Relaxed surfaces of CaB2C2 (I4/mcm)

Miller indices refer to the conventional cell with roughly a = 5.4 Å, c = 7.4 Å. A slab's termination, or an adsorbate's site, needn't be the most stable one. Unless it was free, the lattice is the bulk crystal's, which may come from another functional.

A (001) slab (12 B, 12 C and 6 Ca atoms), relaxed in r2SCAN:
30
Lattice="5.3454 0 0 0 5.3454 0 0 0 26.1068" pbc="T T F"
Ca 0 0 7.912
B 3.391 0.764 9.344
B 0.764 1.954 9.344
B 4.581 3.391 9.344
B 1.954 4.581 9.344
C 1.817 0.848 9.354
C 4.497 1.817 9.354
C 0.848 3.528 9.354
C 3.528 4.497 9.354
Ca 2.673 2.673 11.169
Ca 0 0 11.253
B 1.936 0.744 13.053
C 3.526 0.854 13.053
C 0.854 1.82 13.053
B 4.601 1.936 13.053
B 0.744 3.409 13.053
C 4.491 3.526 13.053
C 1.82 4.491 13.053
B 3.409 4.601 13.053
Ca 0 0 14.854
Ca 2.673 2.673 14.937
C 1.817 0.848 16.753
B 3.391 0.764 16.763
C 4.497 1.817 16.753
B 0.764 1.954 16.763
B 4.581 3.391 16.763
C 0.848 3.528 16.753
C 3.528 4.497 16.753
B 1.954 4.581 16.763
Ca 0 0 18.195

A (001) slab (12 B, 12 C and 6 Ca atoms), relaxed in r2SCAN with the first 10 atoms held:
30
Lattice="5.3454 0 0 0 5.3454 0 0 0 24.259" pbc="T T F"
Ca 0 0 11.206
Ca 2.673 2.673 11.206
B 3.413 0.741 13.053
C 1.82 0.853 13.053
C 4.492 1.82 13.053
B 0.741 1.932 13.053
B 4.605 3.413 13.053
C 0.853 3.526 13.053
C 3.526 4.492 13.053
B 1.932 4.605 13.053
Ca 0 0 7.608
Ca 2.673 2.673 7.608
B 1.935 0.738 9.286
C 3.532 0.86 9.266
C 0.86 1.813 9.266
B 4.607 1.935 9.286
B 0.738 3.411 9.286
C 4.486 3.532 9.266
C 1.813 4.486 9.266
B 3.411 4.607 9.286
Ca 0 0 14.991
Ca 2.673 2.673 14.991
B 1.929 0.744 16.722
C 3.51 0.837 16.66
C 0.837 1.835 16.66
B 4.602 1.929 16.722
B 0.744 3.416 16.722
C 4.508 3.51 16.66
C 1.835 4.508 16.66
B 3.416 4.602 16.722

A (103) slab (20 B, 20 C and 10 Ca atoms), relaxed in r2SCAN:
50
Lattice="5.3454 0 0 2.6727 8.8288 0 0 0 25.5876" pbc="T T F"
B 4.8 7.823 7.644
C 6.166 8.139 7.754
Ca 2.697 3.341 7.93
B 7.281 7.109 7.966
C 3.511 7.252 8.027
C 1.826 5.625 8.603
B 3.417 5.764 8.588
Ca 5.29 0.652 8.932
C 4.489 4.746 9.03
B 6.068 4.656 8.978
C 6.202 3.138 9.62
B 4.61 3.285 9.673
Ca 5.367 7.111 10.036
C 3.528 2.305 10.144
B 1.923 2.195 10.19
C 1.814 0.79 10.94
B 3.401 0.871 10.867
Ca 2.674 4.767 11.104
C 7.161 8.736 11.348
B 3.414 8.634 11.396
B 7.279 7.29 12.016
C 3.528 7.19 12.072
Ca 5.345 2.325 12.219
B 4.604 6.2 12.498
C 6.201 6.303 12.455
C 4.49 4.739 13.133
B 6.087 4.842 13.089
Ca 5.346 8.717 13.369
C 1.817 3.852 13.515
B 3.412 3.752 13.572
C 3.53 2.306 14.24
B 1.931 2.409 14.191
Ca 2.671 6.275 14.483
C 0.858 1.424 14.647
B 4.617 1.342 14.721
B 0.749 0.018 15.397
C 7.163 8.738 15.444
Ca 5.324 3.931 15.552
B 6.081 7.757 15.915
C 4.489 7.905 15.967
C 6.201 6.297 16.557
B 4.623 6.386 16.61
Ca 2.728 1.561 16.656
B 1.929 5.279 17
C 3.519 5.418 16.985
C 1.834 3.791 17.561
B 3.41 3.933 17.622
Ca 2.648 7.701 17.657
C 4.525 2.903 17.833
B 5.891 3.22 17.944

A (101) slab (12 B, 12 C and 6 Ca atoms), relaxed in r2SCAN:
30
Lattice="5.2862 0 0 2.5836 4.6119 0 0 0 26.814" pbc="T T F"
C 4.018 3.266 7.703
B 4.782 2.108 7.76
Ca 6.719 3.842 7.958
C 5.77 1.236 8.38
B 3.986 4.584 8.431
C 2.264 0.353 9.737
B 1.378 1.653 9.67
Ca 4.011 2.372 10.213
C 6.657 2.924 10.518
B 5.917 4.336 10.612
B 2.107 3.476 11.83
C 4.063 0.271 11.929
Ca 1.417 0.83 12.326
C 3.19 2.857 12.713
B 4.058 1.517 12.808
B 4.05 3.234 14.006
C 4.918 1.894 14.101
Ca 6.691 3.922 14.488
C 4.045 4.481 14.885
B 0.715 1.275 14.984
B 2.191 0.415 16.201
C 1.451 1.828 16.295
Ca 4.097 2.38 16.601
B 6.73 3.098 17.144
C 5.844 4.398 17.077
B 4.122 0.168 18.383
C 2.338 3.516 18.434
Ca 1.389 0.91 18.856
C 4.09 1.486 19.111
B 3.326 2.643 19.053
